Relaxed structures: P63/mmc WSe2(0001) on P21/m PbTi3O7(001)

8 cells of WSe2(0001) on 3 of PbTi3O7(001), with [11-20] along [100]; the film is strained by −0.1% and −0.2% in the plane and +0.4% along its normal. The learned potential PET-MAD placed the film on the substrate, for up to three pairs of terminations. DFT then relaxed up to 6 Å on each side of the interface, with the rest of the substrate held and the rest of the film rigid, and the same atoms of each slab alone.

The interface (84 O, 12 Pb, 64 Se, 36 Ti and 32 W atoms), relaxed in r2SCAN+rVV10:
228
Lattice="0 6.5848 0 -11.4238 0 0 0 0 60.48" pbc="T T F"
O -10.469 0.889 7.042
O -6.661 0.889 7.042
O -2.853 0.889 7.042
O -10.469 3.872 7.52
O -6.661 3.872 7.52
O -2.853 3.872 7.52
Ti -10.468 5.826 7.768
Ti -6.66 5.826 7.768
Ti -2.852 5.826 7.768
O -8.566 5.766 8.061
O -4.758 5.766 8.061
O -0.95 5.766 8.061
Ti -10.468 2.302 8.319
Ti -6.66 2.302 8.319
Ti -2.852 2.302 8.319
O -8.566 1.983 8.901
O -4.758 1.983 8.901
O -0.95 1.983 8.901
O -10.469 6.561 9.528
O -6.661 6.561 9.528
O -2.853 6.561 9.528
Ti -8.565 6.417 9.937
Ti -4.757 6.417 9.937
Ti -0.949 6.417 9.937
O -10.47 2.863 10.318
O -6.662 2.863 10.318
O -2.854 2.863 10.318
O -8.564 4.82 10.65
O -4.756 4.82 10.65
O -0.948 4.82 10.65
Ti -8.57 2.895 10.784
Ti -4.762 2.895 10.784
Ti -0.954 2.895 10.784
O -8.569 0.94 11.448
O -4.761 0.94 11.448
O -0.953 0.94 11.448
O -8.568 3.151 12.608
O -4.76 3.151 12.608
O -0.952 3.151 12.608
Pb -10.472 4.875 12.858
Pb -6.664 4.875 12.858
Pb -2.856 4.875 12.858
Ti -8.568 1.275 13.389
Ti -4.76 1.275 13.389
Ti -0.952 1.275 13.389
O -10.472 1.482 13.676
O -6.664 1.482 13.676
O -2.856 1.482 13.676
O -8.568 6.071 13.878
O -4.76 6.071 13.878
O -0.952 6.071 13.878
O -10.472 4.048 15.046
O -6.664 4.048 15.046
O -2.856 4.048 15.046
O -8.568 2.053 15.247
O -4.76 2.053 15.247
O -0.952 2.053 15.247
Ti -10.472 2.26 15.535
Ti -6.664 2.26 15.535
Ti -2.856 2.26 15.535
Pb -8.568 5.244 16.066
Pb -4.76 5.244 16.066
Pb -0.952 5.244 16.066
O -10.472 0.384 16.316
O -6.664 0.384 16.316
O -2.856 0.384 16.316
O -10.472 2.64 17.49
O -6.664 2.64 17.49
O -2.856 2.64 17.49
Ti -10.472 0.667 18.114
Ti -6.664 0.667 18.114
Ti -2.856 0.667 18.114
O -10.472 5.335 18.403
O -6.664 5.335 18.403
O -2.856 5.335 18.403
O -8.568 0.746 18.518
O -4.76 0.746 18.518
O -0.952 0.746 18.518
Ti -10.472 3.701 19.083
Ti -6.664 3.701 19.083
Ti -2.856 3.701 19.083
O -8.568 3.442 19.544
O -4.76 3.442 19.544
O -0.952 3.442 19.544
O -10.472 1.618 19.993
O -6.664 1.618 19.993
O -2.856 1.618 19.993
Ti -8.568 1.359 20.454
Ti -4.76 1.359 20.454
Ti -0.952 1.359 20.454
O -10.472 4.314 21.019
O -6.664 4.314 21.019
O -2.856 4.314 21.019
O -8.568 6.31 21.134
O -4.76 6.31 21.134
O -0.952 6.31 21.134
Ti -8.568 4.393 21.422
Ti -4.76 4.393 21.422
Ti -0.952 4.393 21.422
O -8.565 2.408 22.043
O -4.758 2.404 22.048
O -0.955 2.403 22.048
O -4.758 4.644 23.226
O -0.95 4.646 23.224
O -8.572 4.651 23.22
Pb -10.478 6.28 23.791
Pb -6.655 6.267 23.806
Pb -2.857 6.273 23.819
Ti -8.562 2.761 23.939
Ti -4.757 2.758 23.945
Ti -0.957 2.759 23.945
O -10.473 2.975 24.212
O -6.66 2.981 24.222
O -2.857 2.985 24.228
O -8.565 1.016 24.623
O -4.759 1.014 24.64
O -0.957 1.017 24.653
O -0.949 3.545 25.746
O -8.567 3.568 25.724
O -4.761 3.518 25.763
Ti -10.468 3.702 26.018
Ti -6.67 3.704 26.04
Ti -2.854 3.718 26.047
O -10.476 5.558 26.069
O -6.651 5.554 26.088
O -2.857 5.563 26.093
Pb -8.585 0.719 26.921
Pb -0.947 0.798 26.961
Pb -4.768 0.852 26.962
O -10.446 2.292 27.174
O -6.702 2.323 27.225
O -2.84 2.362 27.253
Se -8.214 4.304 30.241
Se -2.498 4.303 30.245
Se -8.208 1.02 30.278
Se -2.503 1.006 30.263
Se -11.076 2.662 30.258
Se -5.344 2.659 30.25
Se -11.065 5.948 30.253
Se -5.356 5.942 30.256
W -6.298 1.015 31.922
W -0.595 1.012 31.924
W -9.171 2.667 31.922
W -3.449 2.66 31.921
W -6.312 4.297 31.918
W -0.601 4.303 31.924
W -9.162 5.946 31.922
W -3.451 5.942 31.925
Se -8.21 1.015 33.585
Se -2.5 1.009 33.589
Se -11.07 2.659 33.594
Se -5.352 2.658 33.59
Se -8.21 4.304 33.59
Se -2.499 4.301 33.593
Se -11.065 5.95 33.588
Se -5.358 5.945 33.586
Se -6.306 1.018 36.819
Se -0.594 1.018 36.819
Se -9.162 2.664 36.819
Se -3.45 2.664 36.819
Se -6.306 4.31 36.819
Se -0.594 4.31 36.819
Se -9.162 5.957 36.819
Se -3.45 5.957 36.819
W -8.21 1.018 38.488
W -2.499 1.018 38.488
W -11.066 2.665 38.488
W -5.354 2.665 38.488
W -8.21 4.311 38.488
W -2.499 4.311 38.488
W -11.066 5.957 38.488
W -5.354 5.957 38.488
Se -6.306 1.019 40.156
Se -0.595 1.019 40.156
Se -9.162 2.665 40.156
Se -3.45 2.665 40.156
Se -6.306 4.311 40.156
Se -0.595 4.311 40.156
Se -9.162 5.957 40.156
Se -3.45 5.957 40.156
Se -8.212 1.017 43.386
Se -2.5 1.017 43.386
Se -11.068 2.663 43.386
Se -5.356 2.663 43.386
Se -8.212 4.31 43.386
Se -2.5 4.31 43.386
Se -11.068 5.956 43.386
Se -5.356 5.956 43.386
W -6.308 1.017 45.054
W -0.596 1.017 45.054
W -9.164 2.663 45.054
W -3.452 2.663 45.054
W -6.308 4.309 45.054
W -0.596 4.309 45.054
W -9.164 5.955 45.054
W -3.452 5.955 45.054
Se -8.212 1.017 46.722
Se -2.5 1.017 46.722
Se -11.068 2.663 46.722
Se -5.356 2.663 46.722
Se -8.212 4.309 46.722
Se -2.5 4.309 46.722
Se -11.068 5.955 46.722
Se -5.356 5.955 46.722
Se -6.301 1.015 50.038
Se -0.589 1.015 50.038
Se -9.157 2.661 50.038
Se -3.445 2.661 50.038
Se -6.301 4.307 50.038
Se -0.589 4.307 50.038
Se -9.157 5.954 50.038
Se -3.445 5.954 50.038
W -8.205 1.016 51.701
W -2.493 1.016 51.701
W -11.061 2.663 51.701
W -5.349 2.663 51.701
W -8.205 4.309 51.701
W -2.493 4.309 51.701
W -11.061 5.955 51.701
W -5.349 5.955 51.701
Se -6.299 1.016 53.366
Se -0.587 1.016 53.366
Se -9.155 2.663 53.366
Se -3.443 2.663 53.366
Se -6.299 4.309 53.366
Se -0.587 4.309 53.366
Se -9.155 5.955 53.366
Se -3.443 5.955 53.366

The strained slab of P63/mmc WSe2(0001) alone (64 Se and 32 W atoms), relaxed in r2SCAN+rVV10:
96
Lattice="0 6.5848 0 -11.4238 0 0 0 0 38.4" pbc="T T F"
Se -8.209 0.969 7.625
Se -2.497 0.969 7.625
Se -11.065 2.615 7.625
Se -5.353 2.615 7.625
Se -8.209 4.261 7.625
Se -2.497 4.261 7.625
Se -11.065 5.907 7.625
Se -5.353 5.908 7.625
W -6.305 0.969 9.29
W -0.593 0.969 9.29
W -9.161 2.615 9.291
W -3.449 2.615 9.29
W -6.305 4.261 9.291
W -0.594 4.261 9.291
W -9.161 5.908 9.29
W -3.449 5.907 9.291
Se -8.209 0.969 10.958
Se -2.497 0.969 10.958
Se -11.065 2.615 10.958
Se -5.353 2.615 10.958
Se -8.209 4.261 10.958
Se -2.497 4.261 10.958
Se -11.065 5.908 10.958
Se -5.353 5.908 10.958
Se -6.317 0.963 14.247
Se -0.606 0.963 14.247
Se -9.173 2.609 14.247
Se -3.461 2.609 14.247
Se -6.317 4.255 14.247
Se -0.606 4.255 14.247
Se -9.173 5.901 14.247
Se -3.461 5.901 14.247
W -8.222 0.963 15.915
W -2.51 0.963 15.915
W -11.078 2.61 15.915
W -5.366 2.61 15.915
W -8.222 4.256 15.915
W -2.51 4.256 15.915
W -11.078 5.902 15.915
W -5.366 5.902 15.915
Se -6.318 0.964 17.584
Se -0.606 0.964 17.584
Se -9.174 2.61 17.584
Se -3.462 2.61 17.584
Se -6.318 4.256 17.584
Se -0.606 4.256 17.584
Se -9.174 5.902 17.584
Se -3.462 5.902 17.584
Se -8.223 0.962 20.814
Se -2.512 0.962 20.814
Se -11.079 2.608 20.814
Se -5.368 2.608 20.814
Se -8.223 4.254 20.814
Se -2.512 4.254 20.814
Se -11.079 5.901 20.814
Se -5.368 5.901 20.814
W -6.319 0.962 22.481
W -0.608 0.962 22.481
W -9.175 2.608 22.481
W -3.463 2.608 22.481
W -6.319 4.254 22.481
W -0.608 4.254 22.481
W -9.175 5.9 22.481
W -3.463 5.9 22.481
Se -8.223 0.961 24.15
Se -2.511 0.961 24.15
Se -11.079 2.608 24.15
Se -5.367 2.608 24.15
Se -8.223 4.254 24.15
Se -2.511 4.254 24.15
Se -11.079 5.9 24.15
Se -5.367 5.9 24.15
Se -6.312 0.96 27.466
Se -0.6 0.96 27.466
Se -9.168 2.606 27.466
Se -3.456 2.606 27.466
Se -6.312 4.252 27.466
Se -0.6 4.252 27.466
Se -9.168 5.898 27.466
Se -3.456 5.898 27.466
W -8.216 0.961 29.128
W -2.505 0.961 29.128
W -11.072 2.607 29.128
W -5.361 2.607 29.128
W -8.216 4.253 29.128
W -2.505 4.253 29.128
W -11.072 5.9 29.128
W -5.361 5.9 29.128
Se -6.31 0.961 30.793
Se -0.598 0.961 30.793
Se -9.166 2.607 30.793
Se -3.454 2.607 30.793
Se -6.31 4.254 30.793
Se -0.598 4.254 30.793
Se -9.166 5.9 30.793
Se -3.454 5.9 30.793

The interface (84 O, 12 Pb, 64 Se, 36 Ti and 32 W atoms), relaxed in r2SCAN+rVV10:
228
Lattice="0 6.5848 0 -11.4238 0 0 0 0 60.48" pbc="T T F"
O -8.57 1.172 7.204
O -4.762 1.172 7.204
O -0.954 1.172 7.204
Pb -10.476 2.668 7.457
Pb -6.668 2.668 7.457
Pb -2.86 2.668 7.457
O -8.57 4.562 8.364
O -4.762 4.562 8.364
O -0.954 4.562 8.364
Ti -8.573 6.394 8.41
Ti -4.765 6.394 8.41
Ti -0.957 6.394 8.41
O -10.476 6.572 8.701
O -6.668 6.572 8.701
O -2.86 6.572 8.701
O -10.475 2.515 9.768
O -6.667 2.515 9.768
O -2.86 2.515 9.768
O -8.571 0.556 10.227
O -4.763 0.556 10.227
O -0.955 0.556 10.227
Ti -10.475 0.778 10.493
Ti -6.667 0.778 10.493
Ti -2.859 0.778 10.493
Pb -8.57 3.824 10.615
Pb -4.763 3.824 10.615
Pb -0.954 3.824 10.615
O -10.475 5.472 11.216
O -6.667 5.472 11.216
O -2.86 5.472 11.216
O -10.475 1.133 12.388
O -6.667 1.133 12.388
O -2.859 1.133 12.388
Ti -10.472 5.727 13.009
Ti -6.664 5.727 13.009
Ti -2.856 5.727 13.009
O -10.472 3.81 13.298
O -6.664 3.81 13.298
O -2.856 3.81 13.298
O -8.568 5.806 13.413
O -4.76 5.806 13.413
O -0.952 5.806 13.413
Ti -10.472 2.176 13.978
Ti -6.664 2.176 13.978
Ti -2.856 2.176 13.978
O -8.568 1.917 14.439
O -4.76 1.917 14.439
O -0.952 1.917 14.439
O -10.472 0.093 14.888
O -6.664 0.093 14.888
O -2.856 0.093 14.888
Ti -8.568 6.419 15.349
Ti -4.76 6.419 15.349
Ti -0.952 6.419 15.349
O -10.472 2.789 15.914
O -6.664 2.789 15.914
O -2.856 2.789 15.914
O -8.568 4.785 16.029
O -4.76 4.785 16.029
O -0.952 4.785 16.029
Ti -8.568 2.868 16.317
Ti -4.76 2.868 16.317
Ti -0.952 2.868 16.317
O -8.568 0.895 16.942
O -4.76 0.895 16.942
O -0.952 0.895 16.942
O -8.568 3.151 18.115
O -4.76 3.151 18.115
O -0.952 3.151 18.115
Pb -10.472 4.875 18.366
Pb -6.664 4.875 18.366
Pb -2.856 4.875 18.366
Ti -8.568 1.275 18.897
Ti -4.76 1.275 18.897
Ti -0.952 1.275 18.897
O -10.472 1.482 19.184
O -6.664 1.482 19.184
O -2.856 1.482 19.184
O -8.568 6.071 19.386
O -4.76 6.071 19.386
O -0.952 6.071 19.386
O -10.472 4.048 20.554
O -6.664 4.048 20.554
O -2.856 4.048 20.554
O -8.568 2.053 20.755
O -4.76 2.053 20.755
O -0.952 2.053 20.755
Ti -10.472 2.26 21.043
Ti -6.664 2.26 21.043
Ti -2.856 2.26 21.043
Pb -8.568 5.244 21.574
Pb -4.76 5.244 21.574
Pb -0.952 5.244 21.574
O -10.472 0.384 21.824
O -6.664 0.384 21.824
O -2.856 0.384 21.824
O -10.471 2.605 22.998
O -6.666 2.607 22.994
O -2.858 2.607 22.998
Ti -10.467 0.655 23.645
Ti -6.664 0.659 23.644
Ti -2.861 0.656 23.645
O -10.471 5.31 23.823
O -6.663 5.311 23.805
O -2.862 5.312 23.826
O -8.566 0.68 24.105
O -4.764 0.686 24.103
O -0.953 0.676 24.093
Ti -10.474 3.707 24.518
Ti -6.665 3.714 24.513
Ti -2.858 3.707 24.519
O -8.57 3.57 24.942
O -4.761 3.569 24.944
O -0.955 3.566 24.942
O -10.47 1.54 25.52
O -2.86 1.545 25.522
O -6.667 1.564 25.515
Ti -8.567 1.221 26.094
Ti -4.766 1.233 26.09
Ti -0.952 1.164 26.081
O -10.475 4.295 26.431
O -2.856 4.298 26.435
O -6.667 4.353 26.405
Ti -0.955 4.214 26.729
Ti -8.569 4.271 26.717
Ti -4.766 4.283 26.719
O -8.572 6.245 26.895
O -0.949 6.179 26.873
O -4.763 6.259 26.889
O -0.944 2.506 27.37
O -8.539 2.593 27.393
O -4.803 2.607 27.391
Se -6.805 0.293 30.074
Se -1.103 0.303 30.112
Se -9.687 1.924 30.102
Se -3.929 1.921 30.112
Se -6.803 3.579 30.086
Se -1.103 3.615 30.13
Se -9.668 5.221 30.091
Se -3.95 5.218 30.094
W -7.768 1.932 31.747
W -10.622 0.287 31.772
W -4.909 0.285 31.759
W -2.046 1.942 31.783
W -10.613 3.581 31.772
W -4.902 3.57 31.76
W -7.756 5.231 31.75
W -2.054 5.247 31.786
Se -6.813 0.291 33.419
Se -9.659 1.931 33.433
Se -3.959 1.929 33.438
Se -6.813 3.578 33.416
Se -1.093 3.595 33.446
Se -9.652 5.226 33.429
Se -3.968 5.224 33.433
Se -1.093 0.299 33.453
Se -10.616 0.289 36.681
Se -4.904 0.289 36.681
Se -7.76 1.935 36.681
Se -2.048 1.935 36.681
Se -10.616 3.581 36.681
Se -4.904 3.581 36.681
Se -7.76 5.228 36.681
Se -2.048 5.228 36.681
W -6.808 0.289 38.349
W -1.096 0.289 38.349
W -9.664 1.936 38.349
W -3.952 1.936 38.349
W -6.808 3.582 38.349
W -1.096 3.582 38.349
W -9.664 5.228 38.349
W -3.952 5.228 38.349
Se -10.616 0.29 40.018
Se -4.904 0.29 40.018
Se -7.76 1.936 40.018
Se -2.048 1.936 40.018
Se -10.616 3.582 40.018
Se -4.904 3.582 40.018
Se -7.76 5.228 40.018
Se -2.048 5.228 40.018
Se -6.81 0.288 43.247
Se -1.098 0.288 43.247
Se -9.666 1.934 43.247
Se -3.954 1.934 43.247
Se -6.81 3.581 43.247
Se -1.098 3.581 43.247
Se -9.666 5.227 43.247
Se -3.954 5.227 43.247
W -10.618 0.288 44.915
W -4.906 0.288 44.915
W -7.762 1.934 44.915
W -2.05 1.934 44.915
W -10.618 3.58 44.915
W -4.906 3.58 44.915
W -7.762 5.226 44.915
W -2.05 5.226 44.915
Se -6.809 0.288 46.584
Se -1.097 0.288 46.584
Se -9.665 1.934 46.584
Se -3.953 1.934 46.584
Se -6.809 3.58 46.584
Se -1.097 3.58 46.584
Se -9.665 5.226 46.584
Se -3.953 5.226 46.584
Se -10.61 0.286 49.9
Se -4.898 0.286 49.9
Se -7.754 1.932 49.9
Se -2.042 1.932 49.9
Se -10.61 3.578 49.9
Se -4.898 3.578 49.9
Se -7.754 5.224 49.9
Se -2.042 5.224 49.9
W -6.803 0.287 51.562
W -1.091 0.287 51.562
W -9.659 1.933 51.562
W -3.947 1.933 51.562
W -6.803 3.58 51.562
W -1.091 3.58 51.562
W -9.659 5.226 51.562
W -3.947 5.226 51.562
Se -10.608 0.287 53.227
Se -4.896 0.287 53.227
Se -7.752 1.934 53.227
Se -2.04 1.934 53.227
Se -10.608 3.58 53.227
Se -4.896 3.58 53.227
Se -7.752 5.226 53.227
Se -2.04 5.226 53.227
